Relaxed point defects in MgAl2GeN4 (I-42m)

Each is one defect in a periodic cell, named by the atoms that it adds and removes. Nearby atoms may have rearranged, and its site needn't be the most stable one. Unless it was free, the lattice is the bulk crystal's, which may come from another functional.

One interstitial C atom (Al20CGe10Mg10N40, charge +2), loosely relaxed in r2SCAN:
81
Lattice="-4.5015 0 8.7155 -9.0029 4.5015 0 -6.7522 -6.7522 -4.3577" pbc="T T T"
Mg -6.765 -6.75 -4.329
N -8.004 -5.542 -3.23
N -10.08 -3.45 -3.234
Al -7.037 -4.224 -2.371
Al -13.193 -2.47 -2.371
Al -11.204 -4.573 -2.188
Al -9.094 -2.181 -2.206
Al -11.269 0.028 -2.191
N -5.736 -1.202 -1.161
N -12.304 1.235 -1.163
N -7.83 1.18 -1.157
N -10.181 -5.734 -1.131
N -12.209 -3.396 -1.132
N -7.926 -3.203 -1.139
N -14.011 -1.318 -1.103
N -10.26 -1.169 -1.146
C -15.153 -0.996 -1.069
Mg -9.041 -4.487 0.013
Ge -11.235 -2.264 0.015
Ge -6.801 -2.21 -0.005
Mg -9.029 0 0.005
Mg -4.524 -0.03 -0.009
Ge -6.764 2.195 -0.019
Ge -11.237 2.279 -0.005
Mg -13.31 0.191 0.207
Ge -16.023 -2.451 0.261
N -5.758 -3.288 1.134
N -3.312 -1.205 1.149
N -5.702 1.182 1.146
N -14.728 -3.33 1.188
N -10.207 -3.299 1.179
N -16.896 -1.193 1.237
N -12.277 -1.22 1.178
N -7.824 -1.181 1.163
N -10.203 1.224 1.158
N -7.777 3.296 1.157
Al -11.272 -4.502 2.184
Al -13.504 -2.236 2.183
Al -9.01 -2.239 2.19
Al -4.536 -2.22 2.188
Al -15.784 0.028 2.206
Al -11.224 0.008 2.197
Al -6.765 0.004 2.19
Al -2.281 0 2.169
Al -8.975 2.235 2.184
Al -18.1 -2.275 2.252
N -10.1 -5.548 3.242
N -16.982 -3.471 3.21
N -12.479 -3.451 3.201
N -7.978 -3.441 3.228
N -14.561 -1.03 3.167
N -10.042 -1.031 3.212
N -5.57 -1.041 3.217
N -12.482 1.049 3.164
N -7.951 1.062 3.225
N -10.057 3.453 3.208
Ge -13.56 -4.499 4.305
Mg -15.725 -2.251 4.266
Mg -11.272 -2.202 4.298
Ge -13.529 0.016 4.335
Ge -9.035 -4.497 4.351
Mg -6.772 -2.237 4.365
Ge -9.001 0.006 4.367
Ge -4.514 -0.005 4.369
Mg -11.318 2.206 4.351
Mg -6.744 2.239 4.365
N -16.921 -1.049 5.443
N -10.093 -3.432 5.499
N -12.488 -1.046 5.476
N -7.966 -1.046 5.515
N -10.084 1.047 5.496
N -5.556 1.047 5.517
N -14.569 1.058 5.492
N -12.466 3.438 5.51
Al -9.025 -2.232 6.536
Al -11.287 -0.012 6.519
Al -6.753 -0.011 6.533
Al -13.522 2.241 6.535
Al -9.042 2.185 6.569
N -5.69 -1.188 7.571
N -7.829 1.166 7.559

One interstitial C atom (Al20CGe10Mg10N40, charge +4), loosely relaxed in r2SCAN:
81
Lattice="-4.5015 0 8.7155 -9.0029 4.5015 0 -6.7522 -6.7522 -4.3577" pbc="T T T"
N -7.944 -5.558 -3.228
N -10.064 -3.457 -3.226
Al -11.268 -4.51 -2.202
Al -6.744 -4.514 -2.181
Al -13.502 -2.254 -2.194
Al -11.304 -0.066 -2.201
Al -9.035 -2.315 -2.145
N -10.212 -5.722 -1.185
N -12.315 -3.318 -1.18
N -7.818 -3.33 -1.153
N -14.702 -1.215 -1.156
N -12.344 1.176 -1.22
N -10.224 -1.193 -1.143
N -5.705 -1.219 -1.127
N -7.843 1.19 -1.138
Ge -11.229 2.287 -0.362
Mg -9.019 -4.518 0.014
Ge -11.267 -2.303 -0.031
Ge -6.802 -2.26 -0.02
Ge -15.721 -2.232 0.035
Mg -13.53 -0.016 -0.012
Mg -8.994 -0.042 -0.018
Mg -4.545 0.026 -0.022
Ge -6.758 2.241 -0.01
N -10.213 -3.305 1.137
N -5.745 -3.325 1.124
N -12.338 -1.245 1.113
N -5.72 1.18 1.146
N -7.807 3.3 1.121
N -14.711 -3.331 1.159
N -3.129 -1.444 1.246
N -16.804 -1.211 1.156
N -7.83 -1.207 1.152
N -10.447 1.369 1.24
C -11.553 1.947 1.865
Al -11.256 -4.507 2.167
Al -18.014 -2.251 2.172
Al -13.5 -2.312 2.162
Al -8.996 -2.299 2.174
Al -4.766 -2.235 2.192
Al -11.249 -0.273 2.187
Al -15.797 -0.004 2.172
Al -6.799 0.015 2.168
Al -2.151 0.101 2.258
Al -8.912 2.355 2.251
N -12.207 1.295 2.843
N -10.055 -5.554 3.183
N -16.979 -3.485 3.178
N -12.46 -3.468 3.203
N -7.948 -3.464 3.214
N -10.043 -1.108 3.233
N -14.519 -1.032 3.181
N -5.612 -1.026 3.227
N -8.002 1.05 3.192
N -10.032 3.473 3.23
Mg -11.231 -6.725 4.34
Ge -9.016 -4.517 4.338
Mg -15.797 -2.309 4.328
Ge -4.508 0.014 4.345
Mg -6.753 2.252 4.337
Ge -13.505 -4.506 4.353
Mg -11.261 -2.32 4.371
Mg -6.81 -2.245 4.374
Ge -9.02 -0.006 4.362
Mg -11.169 2.313 4.448
Ge -13.698 -0.22 4.563
N -10.059 -3.478 5.501
N -16.96 -1.078 5.467
N -12.441 -1.086 5.528
N -7.971 -1.04 5.511
N -10.074 1.022 5.513
N -14.572 1.055 5.506
N -5.549 1.069 5.469
N -12.453 3.451 5.463
Al -9.061 -2.244 6.483
Al -6.765 0.06 6.464
Al -9.006 2.224 6.544
Al -13.444 2.252 6.482
Al -11.254 -0.003 6.566
N -5.641 -1.139 7.452
N -7.801 1.164 7.586

One interstitial C atom (Al20CGe10Mg10N40, atomic moments summing to 1.3 μB), loosely relaxed in r2SCAN:
81
Lattice="-4.5015 0 8.7155 -9.0029 4.5015 0 -6.7522 -6.7522 -4.3577" pbc="T T T"
Mg -15.756 -2.256 -4.305
N -10.062 -3.46 -3.252
N -7.976 -5.542 -3.212
Al -13.196 -2.439 -2.401
Al -11.181 -4.579 -2.201
Al -6.915 -4.342 -2.219
Al -9.077 -2.201 -2.213
Al -11.283 0.002 -2.214
N -13.93 -1.288 -1.286
N -12.186 -3.411 -1.165
N -10.253 -1.174 -1.165
N -5.721 -1.21 -1.164
N -12.291 1.23 -1.161
N -7.824 1.158 -1.17
N -10.159 -5.739 -1.133
N -7.92 -3.193 -1.14
C -15.093 -0.927 -0.83
Mg -13.497 -4.481 -0.008
Mg -9.01 -4.496 0.024
Ge -11.249 -2.26 -0.01
Ge -6.788 -2.223 0.003
Mg -9.031 -0.009 -0.006
Mg -4.497 -0.037 -0.021
Ge -6.751 2.172 -0.028
Ge -11.236 2.263 -0.004
Mg -13.409 0.11 0.121
Ge -15.926 -2.294 0.177
N -3.29 -1.199 1.149
N -5.681 1.159 1.138
N -7.761 3.256 1.129
N -14.727 -3.322 1.184
N -10.207 -3.296 1.165
N -5.733 -3.24 1.179
N -12.266 -1.208 1.171
N -7.822 -1.173 1.161
N -10.19 1.214 1.154
N -16.935 -1.206 1.296
Al -11.258 -4.501 2.184
Al -13.492 -2.241 2.154
Al -9.012 -2.238 2.182
Al -4.507 -2.215 2.192
Al -15.783 0.021 2.181
Al -11.232 0.009 2.189
Al -6.752 0 2.189
Al -2.23 -0.017 2.191
Al -8.979 2.249 2.198
Al -18.09 -2.279 2.257
N -14.53 -1.023 3.142
N -16.978 -3.503 3.2
N -12.465 -3.451 3.194
N -7.977 -3.428 3.214
N -10.047 -1.036 3.216
N -5.551 -1.033 3.225
N -12.457 1.064 3.186
N -7.939 1.055 3.223
N -10.058 3.419 3.232
N -10.11 -5.556 3.254
Mg -15.689 -2.279 4.209
Ge -13.513 -4.514 4.321
Ge -9.012 -4.51 4.346
Mg -11.259 -2.241 4.326
Mg -6.76 -2.245 4.35
Ge -13.517 0.015 4.326
Ge -8.992 -0.001 4.362
Ge -4.497 0.002 4.373
Mg -11.276 2.23 4.37
N -16.834 -1.072 5.336
N -10.069 -3.45 5.505
N -12.48 -1.052 5.468
N -7.95 -1.054 5.512
N -10.067 1.029 5.502
N -14.563 1.055 5.489
N -5.551 1.057 5.508
N -12.472 3.432 5.52
Al -9.012 -2.253 6.534
Al -11.275 -0.028 6.513
Al -6.739 -0.009 6.531
Al -13.52 2.234 6.535
Al -9.015 2.202 6.539
N -5.681 -1.191 7.575
N -7.807 1.17 7.556

One interstitial C atom (Al20CGe10Mg10N40, charge -2), loosely relaxed in r2SCAN:
81
Lattice="-4.5015 0 8.7155 -9.0029 4.5015 0 -6.7522 -6.7522 -4.3577" pbc="T T T"
Mg -15.75 -2.239 -4.241
N -10.062 -3.444 -3.258
N -7.953 -5.514 -3.18
Al -13.354 -2.298 -2.315
Al -11.198 -4.534 -2.186
Al -9.051 -2.191 -2.233
Al -11.303 -0.004 -2.216
Al -6.729 -4.431 -2.143
N -14.297 -1.02 -1.569
N -12.257 -3.356 -1.175
N -7.846 -3.116 -1.205
N -10.247 -1.178 -1.182
N -5.677 -1.168 -1.168
N -7.827 1.142 -1.165
N -12.287 1.243 -1.158
N -10.152 -5.707 -1.124
C -15.29 -0.887 -0.5
Mg -13.508 -4.492 -0.005
Mg -8.806 -4.549 -0.041
Ge -11.238 -2.272 -0.028
Ge -6.748 -2.2 -0.013
Mg -13.51 0.042 0.013
Mg -9.032 -0.029 -0.012
Mg -4.47 -0.034 0.019
Ge -6.764 2.151 0.017
Ge -11.239 2.268 0.002
Ge -15.964 -2.373 0.234
N -10.163 -3.324 1.111
N -12.28 -1.218 1.123
N -10.196 1.191 1.131
N -14.732 -3.421 1.232
N -5.668 -3.142 1.181
N -7.807 -1.161 1.155
N -3.245 -1.17 1.171
N -5.669 1.15 1.166
N -7.779 3.225 1.151
N -16.997 -1.297 1.406
Al -15.715 -0.04 2.02
Al -13.516 -2.258 2.114
Al -11.229 -4.498 2.176
Al -8.988 -2.258 2.152
Al -4.466 -2.184 2.195
Al -11.255 0.001 2.155
Al -6.736 -0.013 2.2
Al -2.18 0.01 2.23
Al -9 2.222 2.202
Al -18.132 -2.322 2.32
N -7.933 -3.454 3.145
N -14.521 -1.04 3.129
N -16.994 -3.556 3.235
N -12.456 -3.445 3.175
N -10.046 -1.039 3.176
N -5.523 -1.021 3.243
N -7.937 1.037 3.219
N -12.455 1.058 3.184
N -10.093 3.331 3.242
N -10.133 -5.556 3.29
Mg -15.724 -2.271 4.202
Ge -13.479 -4.508 4.346
Ge -8.993 -4.482 4.333
Mg -6.75 -2.266 4.311
Mg -11.269 -2.227 4.308
Ge -13.533 0.013 4.304
Ge -8.993 -0.017 4.349
Ge -4.472 0.019 4.385
Mg -11.288 2.202 4.394
N -16.844 -1.067 5.34
N -10.037 -3.348 5.434
N -12.48 -1.028 5.443
N -7.913 -1.043 5.492
N -14.574 1.049 5.486
N -10.064 1.003 5.506
N -5.537 1.066 5.512
N -12.491 3.408 5.537
Al -8.991 -2.231 6.514
Al -11.274 -0.038 6.514
Al -6.718 -0.002 6.541
Al -13.534 2.217 6.545
Al -9.017 2.156 6.579
N -5.665 -1.186 7.59
N -7.782 1.151 7.594

One interstitial C atom (Al20CGe10Mg10N40, charge -1, atomic moments summing to 0.6 μB), loosely relaxed in r2SCAN:
81
Lattice="-4.5015 0 8.7155 -9.0029 4.5015 0 -6.7522 -6.7522 -4.3577" pbc="T T T"
Mg -15.75 -2.245 -4.263
N -10.062 -3.447 -3.251
N -7.969 -5.526 -3.204
Al -13.303 -2.337 -2.35
Al -11.196 -4.541 -2.186
Al -6.786 -4.391 -2.211
Al -9.056 -2.189 -2.228
Al -11.273 0.006 -2.218
N -14.331 -1.073 -1.662
N -12.246 -3.357 -1.167
N -7.866 -3.132 -1.199
N -10.241 -1.172 -1.17
N -7.82 1.148 -1.161
N -12.297 1.226 -1.165
N -10.154 -5.713 -1.126
N -5.685 -1.18 -1.149
C -15.298 -0.959 -0.702
Mg -13.498 -4.496 0
Mg -8.85 -4.532 -0.034
Ge -11.229 -2.271 -0.021
Ge -6.767 -2.216 -0.013
Mg -13.499 0.018 -0.009
Mg -9.021 -0.021 0
Mg -4.474 -0.032 0.022
Ge -6.756 2.16 0.005
Ge -11.24 2.257 -0.001
Ge -15.918 -2.365 0.268
N -10.167 -3.319 1.127
N -12.295 -1.219 1.119
N -10.193 1.201 1.144
N -7.77 3.233 1.142
N -14.709 -3.406 1.249
N -5.712 -3.25 1.157
N -7.802 -1.174 1.163
N -3.265 -1.197 1.168
N -5.672 1.158 1.164
N -16.947 -1.252 1.381
Al -11.228 -4.503 2.182
Al -13.495 -2.26 2.15
Al -8.996 -2.249 2.168
Al -4.494 -2.228 2.177
Al -15.769 0.001 2.169
Al -11.255 0.005 2.155
Al -6.739 -0.007 2.198
Al -2.195 0.002 2.219
Al -8.99 2.238 2.207
Al -18.106 -2.296 2.303
N -14.52 -1.037 3.148
N -16.983 -3.535 3.225
N -12.448 -3.45 3.188
N -7.956 -3.427 3.203
N -10.051 -1.031 3.178
N -5.53 -1.039 3.224
N -7.936 1.044 3.223
N -12.456 1.056 3.181
N -10.113 -5.551 3.289
N -10.066 3.38 3.261
Mg -15.71 -2.279 4.219
Ge -13.494 -4.509 4.339
Mg -11.267 -2.215 4.308
Mg -6.749 -2.243 4.344
Ge -13.517 0.017 4.32
Ge -9.006 -4.482 4.368
Ge -8.997 -0.009 4.351
Ge -4.475 0.006 4.374
Mg -11.283 2.213 4.382
N -16.825 -1.059 5.35
N -10.053 -3.341 5.449
N -12.474 -1.031 5.456
N -7.925 -1.035 5.502
N -10.066 1.012 5.506
N -14.557 1.061 5.489
N -5.532 1.058 5.51
N -12.473 3.424 5.535
Al -8.997 -2.223 6.52
Al -11.268 -0.034 6.522
Al -6.721 -0.001 6.541
Al -13.517 2.229 6.548
Al -9.016 2.158 6.58
N -5.674 -1.193 7.586
N -7.789 1.152 7.589

One interstitial C atom (Al20CGe10Mg10N40, charge +3, atomic moments summing to 0.7 μB), loosely relaxed in r2SCAN:
81
Lattice="-4.5015 0 8.7155 -9.0029 4.5015 0 -6.7522 -6.7522 -4.3577" pbc="T T T"
N -7.934 -5.552 -3.232
N -10.072 -3.479 -3.202
Al -11.274 -4.517 -2.187
Al -6.748 -4.509 -2.172
Al -13.506 -2.253 -2.187
Al -11.292 -0.083 -2.213
Al -9.043 -2.317 -2.127
N -10.21 -5.731 -1.18
N -12.323 -3.319 -1.166
N -12.364 1.163 -1.237
N -7.822 -3.35 -1.122
N -14.701 -1.21 -1.149
N -10.246 -1.21 -1.118
N -5.701 -1.23 -1.109
N -7.839 1.186 -1.13
Ge -11.216 2.293 -0.458
Mg -9.026 -4.523 0.032
Ge -11.286 -2.296 -0.003
Ge -6.798 -2.274 -0.001
Ge -15.726 -2.231 0.035
Mg -13.53 -0.011 -0.003
Mg -9.013 -0.039 -0.02
Mg -4.526 0.005 -0.008
Ge -6.755 2.231 -0.009
N -3.094 -1.386 1.137
N -12.357 -1.234 1.144
N -10.4 1.412 1.134
N -7.799 3.303 1.12
N -14.72 -3.341 1.152
N -10.225 -3.307 1.151
N -5.736 -3.333 1.154
N -16.812 -1.217 1.157
N -7.837 -1.209 1.156
N -5.718 1.169 1.153
C -11.484 2.029 1.745
Al -11.266 -4.506 2.174
Al -18.011 -2.261 2.178
Al -13.542 -2.3 2.192
Al -9.009 -2.294 2.182
Al -4.728 -2.257 2.217
Al -11.296 -0.231 2.229
Al -15.789 -0.033 2.205
Al -6.798 0 2.172
Al -2.143 0.109 2.247
Al -8.907 2.355 2.236
N -12.088 1.428 2.767
N -10.059 -5.558 3.18
N -16.976 -3.487 3.192
N -12.473 -3.47 3.205
N -7.959 -3.463 3.218
N -14.584 -1.092 3.222
N -10.062 -1.094 3.231
N -5.602 -1.039 3.229
N -8.007 1.045 3.188
N -10.024 3.476 3.22
Mg -11.231 -6.731 4.334
Ge -9.022 -4.521 4.343
Mg -6.763 2.253 4.337
Ge -13.514 -4.504 4.358
Mg -15.789 -2.305 4.357
Mg -11.296 -2.303 4.389
Mg -6.793 -2.274 4.395
Ge -9.032 -0.006 4.364
Ge -4.502 0.003 4.351
Mg -11.171 2.298 4.429
Ge -13.576 -0.129 4.484
N -10.073 -3.475 5.494
N -16.979 -1.085 5.476
N -7.976 -1.042 5.506
N -10.084 1.013 5.522
N -5.549 1.075 5.456
N -12.441 3.442 5.46
N -12.466 -1.138 5.605
N -14.599 1.029 5.56
Al -6.766 0.07 6.449
Al -9.074 -2.248 6.48
Al -13.444 2.224 6.459
Al -9.015 2.22 6.549
Al -11.275 -0.034 6.57
N -5.619 -1.114 7.403
N -7.804 1.163 7.583

One interstitial C atom (Al40CGe20Mg20N80, charge +1, atomic moments summing to 0.7 μB), loosely relaxed in r2SCAN:
161
Lattice="9.0029 4.5015 -8.7155 4.5015 -9.0029 -8.7155 -4.5015 9.0029 -8.7155" pbc="T T T"
N 7.917 3.432 -22.932
Mg 6.708 2.214 -21.779
Mg 6.717 6.766 -21.774
Ge 8.771 4.389 -21.581
N 7.956 1.048 -20.652
N 5.538 3.443 -20.629
N 5.528 7.957 -20.629
N 7.826 5.561 -20.519
Al 6.762 -0.012 -19.637
Al 4.488 2.242 -19.61
Al 8.991 2.217 -19.584
Al 4.486 6.755 -19.592
Al 6.734 9.001 -19.61
Al 6.667 4.485 -19.526
N 7.806 -1.213 -18.608
N 5.731 1.205 -18.623
N 10.202 1.185 -18.582
N 3.296 3.298 -18.574
N 7.794 3.291 -18.575
N 5.687 10.199 -18.58
N 5.653 5.709 -18.529
Ge 11.21 -2.246 -17.474
Mg 4.582 -0.032 -17.53
Mg 0.01 0.002 -17.417
Mg 8.985 -0.008 -17.447
Ge 2.253 2.23 -17.443
Ge 6.75 2.238 -17.433
Mg 4.473 4.495 -17.4
Mg 8.997 4.503 -17.44
Ge 2.249 6.755 -17.422
Ge 6.737 6.758 -17.415
Mg 4.498 9.004 -17.417
N 3.406 1.179 -16.392
N 7.815 -3.32 -16.293
N 12.263 -3.295 -16.31
N 1.245 -1.199 -16.27
N 5.72 -1.224 -16.307
N 10.186 -1.198 -16.298
N 7.796 1.189 -16.286
N 1.188 3.296 -16.291
N 5.712 3.302 -16.289
N 3.289 5.705 -16.264
N 7.807 5.708 -16.289
N 5.701 7.815 -16.267
N 3.315 10.217 -16.263
Al 2.581 -0.188 -15.432
Al -0.215 2.457 -15.38
Al 11.224 -4.498 -15.259
Al 4.585 -2.331 -15.268
Al 8.999 -2.256 -15.258
Al 6.753 -0.016 -15.263
Al 11.182 0.058 -15.273
Al 4.524 2.243 -15.276
Al 8.982 2.263 -15.263
Al 2.245 4.499 -15.251
Al 6.76 4.507 -15.264
Al 4.501 6.758 -15.251
Al 2.25 9.004 -15.252
Al 4.524 11.253 -15.237
N 5.601 -3.499 -14.217
N 10.052 -3.451 -14.219
N 3.583 -1.157 -14.221
N 7.95 -1.059 -14.227
N 1.793 0.94 -14.221
N 5.552 1.041 -14.233
N 10.011 1.076 -14.221
N -1.158 3.541 -14.216
N 3.482 3.463 -14.249
N 7.945 3.459 -14.229
N 1.036 5.54 -14.229
N 5.567 5.563 -14.234
N 3.451 7.957 -14.225
N 1.035 10.038 -14.229
N 5.568 10.061 -14.216
C 0.594 1.192 -14.08
Ge 4.516 -4.513 -13.068
Ge 9 -4.506 -13.068
Mg 6.765 -2.265 -13.069
Mg 2.266 -2.242 -13.077
Ge 4.544 -0.025 -13.067
Ge 8.985 0.003 -13.071
Mg 6.755 2.247 -13.086
Ge -0.033 4.519 -13.08
Ge 4.532 4.515 -13.088
Mg 2.246 6.747 -13.093
Mg 6.767 6.754 -13.081
Ge -0.015 8.989 -13.078
Ge 4.509 9.003 -13.082
Mg 2.447 2.39 -12.912
N 5.557 -5.561 -11.913
N 3.46 -3.452 -11.926
N 7.958 -3.456 -11.916
N 1.029 -1.065 -11.901
N 5.579 -1.063 -11.91
N 3.499 1.017 -11.892
N 7.941 1.054 -11.92
N 1.015 3.434 -11.942
N 5.558 3.444 -11.93
N 3.443 5.537 -11.947
N 7.955 5.549 -11.927
N -1.067 5.553 -11.918
N 1.048 7.941 -11.935
N 5.556 7.948 -11.937
N -1.057 10.041 -11.921
Al 4.502 -6.761 -10.897
Al 2.251 -4.504 -10.908
Al 6.757 -4.504 -10.892
Al 4.511 -2.254 -10.896
Al 2.254 -0.003 -10.888
Al 6.762 -0.002 -10.881
Al 4.541 2.239 -10.872
Al -0.033 2.253 -10.869
Al 8.994 2.253 -10.896
Al 2.241 4.505 -10.901
Al 6.762 4.495 -10.902
Al -0.001 6.741 -10.908
Al 4.497 6.745 -10.924
Al -2.257 8.994 -10.896
N 5.695 -7.814 -9.862
N 3.296 -5.706 -9.873
N 5.713 -3.296 -9.868
N 3.299 -1.207 -9.875
N 1.194 1.201 -9.884
N -1.221 3.309 -9.857
N 3.295 3.289 -9.895
N 7.81 3.307 -9.853
N 1.201 5.693 -9.876
N 5.685 5.689 -9.895
N -1.2 7.785 -9.875
N 7.801 -1.195 -9.847
N 5.72 1.195 -9.845
Mg 4.499 -4.477 -8.755
Ge 2.241 -2.248 -8.727
Mg 4.503 -0.009 -8.719
Ge 2.252 2.24 -8.728
Ge 6.765 2.252 -8.705
Mg 0.006 4.487 -8.725
Mg 4.5 4.487 -8.736
Ge -2.239 6.718 -8.736
Ge 2.274 6.734 -8.735
N 3.29 -3.3 -7.582
N 1.191 -1.2 -7.578
N 5.697 -1.201 -7.56
N 3.299 1.192 -7.578
N 1.21 3.293 -7.58
N 5.696 3.298 -7.572
N -1.182 5.687 -7.574
Al 4.49 -2.254 -6.543
Al 2.244 -0.004 -6.545
Al 0.007 2.25 -6.543
Al 4.499 2.238 -6.545
Al -2.239 4.502 -6.53
Al 2.277 4.47 -6.544
N 3.438 -1.06 -5.514
N 1.052 1.049 -5.512
N 3.466 3.433 -5.504
N -1.037 3.452 -5.51
Mg 2.233 -2.25 -4.36
Ge 0.001 -0.001 -4.364
Mg 2.251 2.243 -4.356
N 1.044 -1.052 -3.206
